Relaxed structures from a DFT study of interstitial H near the interface of monoclinic HfO2(001) on amorphous SiO2

They can include metastable forms and reference structures, such as a clean host or a free molecule. Learned potentials proposed many of the starting structures, and made any amorphous part.

A periodic cell (HHf50O178Si39, charge +1), relaxed in r2SCAN:
268
Lattice="11.4649 0 0 0.1224 11.5557 0 0 0 26.6217" pbc="T T T"
O 10.485 1.835 0.095
O 0.507 4.093 0.051
O 2.851 8.66 0.077
O 7.912 8.831 0.072
O 3.442 11.332 0.089
O 1.173 6.742 0.193
O 6.15 4.192 0.325
O 2.77 2.301 0.512
O 9.609 5.323 0.535
O 0.568 9.32 0.507
O 7.446 0.259 0.602
Hf 5.674 11.431 0.668
O 5.404 7.041 0.796
Hf 3.476 6.771 0.889
Hf 9.991 9.023 0.967
Hf 0.768 2.241 1.213
Hf 7.755 4.495 1.269
Hf 9.125 0.777 1.381
Hf 4.713 3.202 1.377
Hf 2.388 10.109 1.532
Hf 0.113 5.588 1.579
Hf 6.82 8.028 1.602
O 3.587 4.91 1.725
O 1.172 0.314 1.761
O 8.306 2.677 1.8
O 5.856 9.745 1.901
O 10.617 7.365 2.003
O 5.458 1.444 2.355
O 10.124 10.675 2.394
O 0.905 3.784 2.54
O 7.68 6.183 2.514
O 3.312 8.355 2.57
O 10.805 1.747 2.735
O 8.569 8.657 2.717
O 6.296 3.982 2.84
O 1.665 6.291 2.805
O 3.83 11.005 2.776
O 3.552 2.893 3.23
O 10.304 5.114 3.221
O 8.126 0.527 3.261
H 4.839 7.156 3.289
O 1.255 9.744 3.268
O 5.721 7.526 3.475
Hf 0.21 0.012 3.654
Hf 7.16 2.251 3.678
Hf 2.607 4.644 3.694
Hf 9.494 6.974 3.715
Hf 4.794 9.48 3.758
Hf 3.962 1.105 4.038
Hf 1.769 7.947 4.134
Hf 8.67 10.285 4.101
Hf 10.857 3.352 4.157
Hf 6.389 5.548 4.247
O 1.932 0.812 4.396
O 4.341 5.444 4.425
O 8.847 3.035 4.508
O 6.641 9.974 4.464
O 11.229 7.555 4.56
O 5.87 1.329 5.035
O 10.546 10.55 5.037
O 1.312 3.65 5.092
O 8.257 5.916 5.14
O 3.661 8.291 5.149
O 11.146 1.471 5.334
O 6.611 3.794 5.408
O 2.087 6.087 5.406
O 8.949 8.384 5.368
O 4.37 10.779 5.354
O 3.592 2.065 5.904
O 1.364 8.967 5.922
O 8.273 11.3 5.909
O 10.509 4.368 5.968
O 5.977 6.59 6.039
Hf 1.585 1.74 6.294
Hf 6.285 10.951 6.316
Hf 8.511 4.038 6.387
Hf 3.943 6.365 6.384
Hf 10.854 8.61 6.353
Hf 9.906 0.404 6.716
Hf 5.318 2.74 6.742
Hf 0.789 5.063 6.796
Hf 7.712 7.34 6.815
Hf 3.105 9.658 6.76
O 2.138 11.448 7.032
O 8.979 2.221 7.139
O 4.378 4.538 7.126
O 6.728 9.12 7.109
O 11.324 6.85 7.233
O 10.887 10.267 7.639
O 6.212 1.033 7.661
O 1.659 3.347 7.707
O 8.585 5.639 7.786
O 4.012 7.949 7.762
O 0.099 1.285 7.946
O 4.785 10.508 7.932
O 7.026 3.609 8.007
O 2.453 5.912 8.039
O 9.358 8.183 8.033
O 8.823 0.065 8.513
O 4.283 2.428 8.54
O 2.013 9.296 8.508
O 11.164 4.702 8.623
O 6.671 7.023 8.685
Hf 7.918 1.859 8.926
Hf 1.088 11.113 8.885
Hf 3.327 4.209 8.987
Hf 5.672 8.799 8.958
Hf 10.238 6.506 9.087
Hf 4.705 0.589 9.3
Hf 0.165 2.889 9.383
Hf 9.385 9.82 9.371
Hf 7.106 5.196 9.461
Hf 2.5 7.55 9.47
O 2.709 0.248 9.663
O 7.396 9.524 9.731
O 9.642 2.428 9.872
O 5.098 4.88 9.866
O 0.538 7.091 9.926
O 11.268 10.125 10.202
O 6.596 0.831 10.259
O 2.033 3.172 10.299
O 8.976 5.374 10.415
O 4.439 7.727 10.394
O 0.464 0.987 10.544
O 7.341 3.283 10.55
O 5.14 10.227 10.517
O 2.838 5.598 10.643
O 9.698 7.916 10.725
O 4.321 1.613 11.072
O 2.12 8.831 11.112
O 8.974 10.951 11.136
O 11.26 3.855 11.265
Hf 2.315 1.202 11.537
O 6.719 6.1 11.521
Hf 9.222 3.611 11.612
Hf 7.066 10.45 11.616
Hf 4.712 5.905 11.651
Hf 0.122 8.24 11.722
Hf 6.135 2.183 11.812
Hf 10.758 11.529 11.841
Hf 3.866 9.456 11.914
Hf 1.558 4.585 12.048
O 3.034 11.134 12.347
Hf 8.42 7.015 12.388
O 7.532 8.746 12.37
O 5.01 3.843 12.501
O 1.472 6.868 12.58
O 11.004 9.824 12.709
O 9.645 1.65 12.801
O 2.542 2.879 12.845
O 7.22 0.655 12.886
O 4.018 7.694 13.007
O 0.712 0.655 13.138
O 7.612 3.06 13.062
O 9.359 4.924 13.104
O 5.466 10.494 13.092
O 10.491 7.058 13.168
O 3.29 5.381 13.289
O 4.78 1.577 13.607
Si 3.996 3.083 13.556
Si 2.721 6.876 13.608
Si 8.257 1.693 13.663
O 0.481 4.77 13.668
Si 10.593 5.576 13.953
Si 5.038 0.03 14.254
O 1.606 9.825 14.264
O 8.087 6.923 14.358
Si 0.848 11.298 14.467
O 10.796 11.047 15.037
O 3.863 3.482 15.068
O 2.298 7.407 15.079
O 3.934 11.005 15.088
O 8.213 1.664 15.283
O 6.146 0.24 15.396
Si 1.598 8.802 15.54
O 8.948 9.142 15.511
O 10.411 5.396 15.55
O 1.542 0.424 15.71
Si 8.232 7.687 15.758
O 11.507 8.653 15.929
Si 10.339 9.796 15.981
Si 6.893 1.385 16.244
Si 2.91 11.122 16.318
O 6.004 2.744 16.415
O 6.767 7.864 16.391
Si 4.608 3.585 16.487
O 4.778 5.169 16.737
O 2.422 9.606 16.698
O 9.052 6.947 16.975
Si 10.265 5.886 17.084
O 3.554 2.986 17.543
O 10.215 10.351 17.476
O 3.439 0.331 17.569
O 0.174 6.593 17.567
O 4.577 7.717 17.642
O 7.198 0.792 17.715
Si 6.088 8.324 17.767
Si 4.214 6.152 17.903
O 6.325 9.911 17.854
O 2.637 5.987 18.107
O 10.015 4.727 18.231
Si 3.094 1.697 18.384
O 1.515 1.705 18.692
Si 7.032 11.082 18.719
Si 1.227 6.38 18.768
Si 10.066 10.594 19.053
O 5.003 5.652 19.223
O 6.671 7.697 19.162
O 10.747 0.38 19.442
O 8.471 10.689 19.373
O 1.379 7.732 19.623
O 3.985 1.73 19.714
Si 10.725 4.402 19.687
O 0.671 5.199 19.722
Si 0.389 1.48 19.84
O 10.767 9.38 19.875
O 5.942 11.366 19.878
O 11.025 2.849 19.97
Si 6.161 6.43 20.026
O 7.402 5.454 20.311
O 1.824 10.152 20.45
Si 0.744 8.932 20.47
Si 4.828 0.777 20.699
O 9.818 4.875 20.948
O 1.185 1.026 21.204
O 5.861 1.694 21.527
O 5.473 6.819 21.457
O 3.68 0 21.581
Si 8.341 5.017 21.55
Si 2.194 11.26 21.587
O 5.232 4.182 21.958
O 0.545 8.493 22.026
O 7.763 3.598 22.15
Si 6.263 2.998 22.363
Si 5.031 5.689 22.526
O 8.291 6.195 22.693
O 1.693 10.628 23.023
O 3.53 5.799 23.057
Si 0.729 9.343 23.385
O 5.979 5.828 23.836
O 6.063 2.498 23.906
O 10.751 9.802 23.942
Si 7.367 6.609 23.971
O 7.076 8.177 24.223
O 10.118 0.699 24.32
O 11.23 2.987 24.408
O 1.688 4.7 24.364
Si 3.209 5.176 24.521
O 8.255 10.425 24.481
O 3.531 1.433 24.585
O 1.312 8.41 24.576
O 10.677 5.498 24.759
Si 9.788 10.765 24.784
Si 4.805 2.441 24.89
O 4.121 3.895 24.943
Si 0.311 4.365 25.057
Si 11.084 1.611 25.191
O 8.111 6.059 25.313
Si 7.24 9.423 25.253
O 3.46 6.25 25.65
O 1.119 1.071 25.663
O 5.918 10.201 25.715
Si 9.656 6.224 25.77
Si 2.751 1.099 25.968
O 10.135 7.728 26.005
Si 1.351 8.23 26.17
O 5.216 1.847 26.368
O 9.948 10.762 26.409

A periodic cell (HHf50O178Si39, charge -1), relaxed in r2SCAN:
268
Lattice="11.4649 0 0 0.1224 11.5557 0 0 0 26.6217" pbc="T T T"
O 3.45 11.284 0.025
O 2.891 8.609 0.116
O 7.937 8.801 0.087
O 10.812 1.679 0.179
O 0.548 4.137 0.193
O 6.389 4.182 0.218
O 1.18 6.751 0.206
O 9.691 5.39 0.543
O 0.603 9.344 0.516
O 7.468 0.324 0.681
Hf 5.692 11.432 0.684
O 5.383 6.971 0.963
Hf 10.008 9.045 0.967
Hf 3.445 6.762 1.081
Hf 4.989 3.294 1.286
Hf 7.926 4.547 1.291
Hf 9.222 0.839 1.389
Hf 1.083 2.305 1.436
Hf 0.138 5.636 1.64
Hf 2.441 10.131 1.552
Hf 6.813 8.014 1.688
O 1.225 0.288 1.81
O 8.434 2.731 1.804
O 3.694 4.761 1.767
O 5.871 9.767 1.877
O 10.665 7.421 2.032
O 5.487 1.611 2.38
O 10.152 10.72 2.384
O 7.771 6.234 2.475
O 3.337 8.421 2.591
O 2.852 2.471 2.671
O 0.838 3.949 2.672
O 1.861 6.282 2.749
O 8.619 8.725 2.712
O 3.92 11.065 2.74
O 10.891 1.772 2.803
O 6.376 4.083 2.777
O 10.233 5.153 3.226
O 8.195 0.624 3.295
O 1.269 9.721 3.279
Hf 2.727 4.423 3.643
O 5.982 7.689 3.575
Hf 7.136 2.318 3.705
Hf 9.483 7.024 3.72
Hf 4.846 9.428 3.749
Hf 0.35 11.546 3.662
Hf 3.878 1.216 3.99
Hf 1.809 7.918 4.127
Hf 8.67 10.354 4.085
H 4.288 3.216 4.229
Hf 10.856 3.382 4.176
Hf 6.308 5.758 4.169
O 4.3 5.568 4.385
O 6.665 10.123 4.435
O 1.916 0.73 4.486
O 8.85 3.079 4.515
O 11.245 7.551 4.568
O 5.867 1.329 5.029
O 1.364 3.584 5.13
O 8.22 5.971 5.135
O 10.548 10.557 5.053
O 3.655 8.275 5.161
O 4.36 10.742 5.343
O 11.122 1.49 5.375
O 6.6 3.821 5.366
O 2.036 6.089 5.419
O 8.952 8.418 5.374
O 1.369 8.969 5.924
O 8.277 11.327 5.935
O 3.566 1.889 6.018
O 10.511 4.411 5.972
O 5.952 6.577 6.081
Hf 1.553 1.724 6.327
Hf 8.469 4.088 6.34
Hf 3.908 6.386 6.341
Hf 10.861 8.631 6.333
Hf 6.259 11.011 6.275
Hf 9.894 0.431 6.713
Hf 5.278 2.767 6.654
Hf 3.104 9.674 6.733
Hf 0.791 5.078 6.782
Hf 7.697 7.376 6.784
O 8.963 2.264 7.133
O 4.286 4.521 7.059
O 6.692 9.145 7.077
O 2.083 11.417 7.068
O 11.313 6.868 7.243
O 6.205 1.083 7.646
O 1.64 3.361 7.742
O 10.866 10.285 7.656
O 8.574 5.675 7.779
O 3.998 7.972 7.762
O 4.77 10.55 7.928
O 0.086 1.298 7.98
O 6.997 3.662 7.972
O 2.439 5.938 8.045
O 9.342 8.209 8.034
O 8.815 0.106 8.533
O 2.001 9.301 8.52
O 4.307 2.475 8.553
O 11.149 4.723 8.638
O 6.669 7.065 8.689
Hf 7.891 1.901 8.881
Hf 5.655 8.83 8.922
Hf 1.079 11.11 8.889
Hf 3.309 4.218 8.96
Hf 10.228 6.529 9.063
Hf 4.696 0.626 9.267
Hf 9.372 9.85 9.346
Hf 0.151 2.909 9.378
Hf 7.095 5.227 9.414
Hf 2.488 7.564 9.445
O 2.699 0.278 9.665
O 7.383 9.555 9.715
O 5.083 4.937 9.825
O 9.621 2.46 9.868
O 0.522 7.118 9.926
O 6.582 0.849 10.242
O 11.246 10.124 10.217
O 2.021 3.186 10.315
O 8.952 5.399 10.413
O 4.42 7.75 10.39
O 7.311 3.312 10.52
O 5.125 10.245 10.504
O 0.45 0.997 10.561
O 2.818 5.609 10.636
O 9.677 7.927 10.735
O 4.31 1.622 11.076
O 2.1 8.86 11.114
O 8.959 10.96 11.143
O 11.245 3.878 11.271
Hf 2.307 1.22 11.529
O 6.705 6.126 11.521
Hf 9.202 3.643 11.578
Hf 4.702 5.939 11.61
Hf 7.05 10.465 11.591
Hf 0.106 8.266 11.707
Hf 6.124 2.202 11.777
Hf 10.742 11.54 11.835
Hf 3.845 9.479 11.89
Hf 1.552 4.598 12.027
Hf 8.407 7.034 12.361
O 7.515 8.763 12.367
O 3.019 11.157 12.362
O 4.999 3.861 12.464
O 1.457 6.894 12.571
O 10.997 9.844 12.725
O 9.633 1.661 12.795
O 7.197 0.676 12.872
O 2.531 2.897 12.857
O 7.598 3.082 13.036
O 4.003 7.733 13.005
O 9.354 4.935 13.098
O 5.451 10.51 13.083
O 0.684 0.668 13.158
O 10.477 7.078 13.175
O 3.288 5.407 13.263
Si 3.997 3.113 13.531
O 4.769 1.603 13.614
Si 8.24 1.714 13.632
Si 2.714 6.897 13.583
O 0.485 4.795 13.665
Si 10.59 5.589 13.935
Si 5.02 0.049 14.234
O 1.594 9.827 14.267
O 8.059 6.924 14.352
Si 0.821 11.291 14.466
O 3.914 3.56 15.038
O 2.296 7.403 15.07
O 3.922 11.027 15.086
O 10.778 11.031 15.062
O 8.195 1.686 15.258
O 6.131 0.242 15.383
O 10.406 5.392 15.538
Si 1.592 8.792 15.529
O 8.931 9.12 15.537
O 1.514 0.412 15.719
Si 8.209 7.662 15.757
O 11.502 8.627 15.921
Si 10.331 9.766 15.986
Si 6.89 1.383 16.221
Si 2.891 11.114 16.309
O 5.994 2.732 16.438
O 6.752 7.833 16.419
Si 4.607 3.589 16.48
O 2.416 9.593 16.689
O 4.796 5.157 16.807
O 9.023 6.91 16.976
Si 10.246 5.861 17.072
O 3.506 2.966 17.474
O 10.224 10.3 17.491
O 3.412 0.311 17.575
O 0.137 6.583 17.583
O 7.233 0.772 17.677
O 4.556 7.714 17.657
Si 6.072 8.312 17.786
Si 4.188 6.153 17.937
O 6.325 9.898 17.85
O 2.606 5.982 18.094
O 10.005 4.684 18.207
Si 3.074 1.696 18.356
O 1.498 1.713 18.682
Si 7.044 11.079 18.692
Si 1.198 6.357 18.772
Si 10.066 10.562 19.06
O 6.623 7.703 19.203
O 4.93 5.686 19.294
O 10.747 0.353 19.429
O 8.469 10.674 19.365
O 3.992 1.768 19.667
Si 10.7 4.368 19.673
O 0.654 5.153 19.705
O 1.346 7.69 19.652
Si 0.382 1.457 19.835
O 5.956 11.405 19.834
O 10.748 9.354 19.9
O 10.998 2.816 19.972
Si 6.116 6.441 20.083
O 7.362 5.455 20.315
O 1.813 10.124 20.401
Si 0.731 8.908 20.494
Si 4.834 0.81 20.652
O 9.782 4.86 20.913
O 1.192 0.992 21.18
O 5.852 1.731 21.485
Si 8.318 5.024 21.549
O 5.468 6.818 21.53
Si 2.218 11.225 21.539
O 3.818 11.542 21.488
O 5.197 4.189 22.006
O 0.544 8.492 22.051
O 7.737 3.612 22.154
Si 6.241 3.002 22.385
Si 5.043 5.687 22.617
O 8.303 6.219 22.668
O 1.794 10.564 22.963
O 3.576 5.854 23.208
Si 0.763 9.363 23.406
O 6.058 2.442 23.898
O 6.056 5.769 23.876
O 10.801 9.908 23.909
Si 7.414 6.607 23.99
O 7.054 8.157 24.248
O 10.009 0.78 24.405
O 3.62 1.251 24.444
O 11.462 2.875 24.547
O 1.721 4.746 24.455
O 8.277 10.367 24.453
Si 3.247 5.156 24.649
O 1.338 8.439 24.6
O 10.722 5.388 24.793
Si 9.781 10.8 24.781
Si 4.768 2.342 24.86
O 4.126 3.812 24.921
O 1.11 0.507 25.195
Si 11.227 1.447 25.23
Si 0.392 4.299 25.189
O 8.21 6.074 25.29
Si 7.272 9.4 25.287
Si 2.631 0.862 25.699
O 5.97 10.23 25.726
Si 9.753 6.239 25.754
O 3.537 6.124 25.85
O 10.211 7.751 25.967
Si 1.382 8.239 26.203
O 5.181 1.846 26.369
O 9.931 10.749 26.401
O 2.433 2.201 26.594

A periodic cell (HHf50O178Si39, charge -1), relaxed in r2SCAN:
268
Lattice="11.4649 0 0 0.1224 11.5557 0 0 0 26.6217" pbc="T T T"
O 0.524 4.102 0.047
O 10.474 1.856 0.09
O 2.857 8.649 0.08
O 7.922 8.858 0.137
O 3.421 11.329 0.051
O 1.137 6.748 0.166
O 6.143 4.183 0.294
O 0.559 9.343 0.429
O 2.756 2.312 0.491
O 9.647 5.312 0.536
O 7.407 0.268 0.627
Hf 5.628 11.406 0.732
O 5.435 7.041 0.779
Hf 3.525 6.8 0.977
Hf 9.986 9.036 0.974
Hf 0.763 2.262 1.213
Hf 7.749 4.52 1.238
Hf 9.084 0.809 1.386
Hf 4.725 3.213 1.39
Hf 2.373 10.116 1.524
Hf 0.153 5.62 1.596
O 1.174 0.34 1.738
O 3.613 4.911 1.747
Hf 6.798 8.012 1.725
O 8.303 2.715 1.795
O 5.838 9.747 1.925
O 10.621 7.369 1.981
O 5.477 1.471 2.362
O 10.085 10.722 2.372
O 0.919 3.796 2.538
O 7.747 6.181 2.47
O 3.295 8.4 2.551
O 10.807 1.765 2.727
O 8.618 8.679 2.727
O 3.856 11.024 2.712
O 6.293 4.041 2.818
O 1.724 6.331 2.794
O 1.072 9.704 3.109
O 3.541 2.87 3.227
O 10.351 5.138 3.242
O 8.129 0.581 3.281
O 5.872 7.588 3.523
Hf 0.196 0.004 3.613
Hf 7.141 2.318 3.689
Hf 2.62 4.655 3.701
Hf 9.508 6.989 3.714
Hf 4.747 9.37 3.788
Hf 3.981 1.072 4.016
Hf 10.866 3.361 4.147
Hf 8.654 10.316 4.086
Hf 6.321 5.701 4.186
Hf 1.825 8.062 4.161
O 1.931 0.785 4.371
O 8.865 3.049 4.495
O 4.342 5.345 4.49
O 11.237 7.598 4.54
H 2.766 9.776 4.523
O 6.661 10.024 4.458
O 5.88 1.342 5.029
O 10.565 10.541 5.032
O 1.315 3.62 5.09
O 8.248 5.921 5.118
O 3.82 8.069 5.234
O 11.147 1.468 5.322
O 6.619 3.776 5.388
O 2.069 6.044 5.407
O 8.939 8.379 5.377
O 4.475 10.796 5.382
O 3.595 2.036 5.901
O 8.307 11.31 5.915
O 10.51 4.358 5.967
O 1.366 8.804 6.04
O 5.992 6.517 6.098
Hf 1.595 1.724 6.257
Hf 8.491 4.046 6.343
Hf 10.839 8.585 6.343
Hf 6.323 10.938 6.306
Hf 3.933 6.334 6.394
Hf 3.127 9.645 6.63
Hf 9.932 0.404 6.694
Hf 5.33 2.729 6.708
Hf 0.791 5.044 6.773
Hf 7.712 7.321 6.791
O 2.116 11.409 6.978
O 8.986 2.223 7.129
O 6.733 9.096 7.107
O 4.379 4.489 7.156
O 11.274 6.8 7.217
O 10.89 10.254 7.633
O 6.231 1.035 7.66
O 1.663 3.329 7.706
O 8.587 5.629 7.784
O 4.021 7.927 7.796
O 0.116 1.271 7.936
O 4.793 10.498 7.927
O 7.028 3.608 7.997
O 2.446 5.896 8.043
O 9.361 8.174 8.04
O 8.838 0.063 8.512
O 4.289 2.399 8.544
O 2.06 9.304 8.496
O 11.169 4.682 8.637
O 6.686 7.019 8.707
Hf 1.113 11.075 8.845
Hf 7.925 1.855 8.893
Hf 5.664 8.787 8.933
Hf 3.333 4.181 8.966
Hf 10.242 6.486 9.064
Hf 4.722 0.566 9.27
Hf 9.389 9.817 9.343
Hf 0.176 2.865 9.36
Hf 7.11 5.186 9.432
Hf 2.515 7.557 9.425
O 2.719 0.243 9.646
O 7.402 9.522 9.723
O 9.651 2.414 9.873
O 5.105 4.87 9.864
O 0.539 7.108 9.893
O 11.272 10.103 10.189
O 6.608 0.813 10.251
O 2.033 3.145 10.302
O 8.971 5.363 10.419
O 4.439 7.712 10.41
O 0.473 0.965 10.533
O 7.345 3.27 10.536
O 5.145 10.209 10.512
O 2.836 5.572 10.636
O 9.697 7.893 10.735
O 4.333 1.587 11.074
O 2.12 8.831 11.1
O 8.981 10.934 11.136
O 11.266 3.845 11.266
Hf 2.327 1.186 11.508
O 6.721 6.092 11.534
Hf 9.228 3.606 11.589
Hf 4.713 5.902 11.623
Hf 7.072 10.433 11.593
Hf 0.127 8.236 11.69
Hf 6.144 2.17 11.785
Hf 10.766 11.516 11.813
Hf 3.86 9.444 11.896
Hf 1.567 4.565 12.023
Hf 8.428 7.003 12.361
O 7.542 8.734 12.372
O 3.038 11.126 12.354
O 5.015 3.825 12.489
O 1.47 6.864 12.558
O 11.028 9.821 12.702
O 9.651 1.629 12.799
O 2.545 2.861 12.841
O 7.217 0.642 12.881
O 7.618 3.05 13.05
O 4.005 7.712 13.027
O 0.708 0.649 13.134
O 9.372 4.907 13.104
O 5.471 10.474 13.089
O 10.497 7.053 13.172
O 3.296 5.381 13.272
Si 4.003 3.066 13.534
O 4.782 1.563 13.616
Si 8.259 1.681 13.641
Si 2.714 6.87 13.587
O 0.502 4.769 13.666
Si 10.609 5.568 13.937
Si 5.037 0.013 14.238
O 1.603 9.809 14.264
O 8.088 6.912 14.357
Si 0.84 11.28 14.447
O 3.879 3.495 15.045
O 10.791 11.035 15.034
O 2.273 7.38 15.07
O 3.938 10.992 15.089
O 8.206 1.655 15.27
O 6.141 0.217 15.394
O 10.425 5.385 15.545
Si 1.589 8.78 15.53
O 8.938 9.137 15.524
O 1.531 0.4 15.702
Si 8.232 7.672 15.748
O 11.499 8.644 15.937
Si 10.334 9.79 15.977
Si 6.89 1.369 16.224
Si 2.9 11.097 16.304
O 5.996 2.724 16.418
O 6.774 7.85 16.408
Si 4.602 3.568 16.471
O 2.42 9.578 16.689
O 4.776 5.146 16.762
O 9.057 6.937 16.971
Si 10.271 5.878 17.072
O 3.528 2.958 17.504
O 10.212 10.356 17.472
O 3.412 0.302 17.57
O 0.177 6.584 17.57
O 4.575 7.701 17.645
O 7.203 0.78 17.699
Si 6.085 8.314 17.774
Si 4.212 6.137 17.918
O 6.309 9.904 17.862
O 2.635 5.975 18.129
O 10.015 4.725 18.231
Si 3.075 1.681 18.363
O 1.497 1.704 18.681
Si 7.026 11.082 18.711
Si 1.222 6.38 18.777
Si 10.059 10.594 19.047
O 4.998 5.652 19.245
O 6.654 7.703 19.181
O 10.73 0.385 19.442
O 8.463 10.683 19.367
O 1.373 7.737 19.623
O 3.973 1.735 19.688
Si 10.71 4.407 19.695
O 0.657 5.206 19.735
Si 0.379 1.482 19.838
O 10.763 9.383 19.866
O 5.944 11.388 19.871
O 11.017 2.853 19.97
Si 6.146 6.44 20.057
O 7.395 5.474 20.334
O 1.818 10.161 20.437
Si 0.739 8.94 20.473
Si 4.821 0.799 20.687
O 9.8 4.875 20.952
O 1.18 1.03 21.195
O 5.842 1.734 21.505
O 5.455 6.834 21.479
O 3.676 0.011 21.56
Si 8.33 5.034 21.578
Si 2.191 11.264 21.583
O 5.212 4.209 21.979
O 0.535 8.509 22.023
O 7.742 3.613 22.16
Si 6.239 3.019 22.381
Si 5.022 5.713 22.57
O 8.291 6.211 22.715
O 1.7 10.629 23.011
O 3.532 5.853 23.111
Si 0.729 9.349 23.396
O 6.048 2.488 23.905
O 5.995 5.83 23.855
O 10.759 9.828 23.941
Si 7.38 6.611 24.021
O 10.098 0.713 24.315
O 7.088 8.169 24.29
O 11.215 3.002 24.406
O 1.691 4.695 24.352
O 8.252 10.408 24.498
O 3.516 1.453 24.571
Si 3.2 5.194 24.57
O 1.336 8.402 24.553
O 10.689 5.514 24.752
Si 9.78 10.776 24.797
Si 4.793 2.446 24.908
O 4.13 3.908 24.917
Si 0.314 4.374 25.063
Si 11.068 1.623 25.194
O 8.127 6.013 25.332
Si 7.248 9.425 25.33
O 1.105 1.074 25.629
O 3.433 6.234 25.723
O 5.912 10.204 25.745
Si 9.675 6.225 25.79
Si 2.735 1.107 25.957
O 10.102 7.746 25.982
Si 1.364 8.227 26.159
O 5.194 1.847 26.375
O 9.942 10.789 26.411
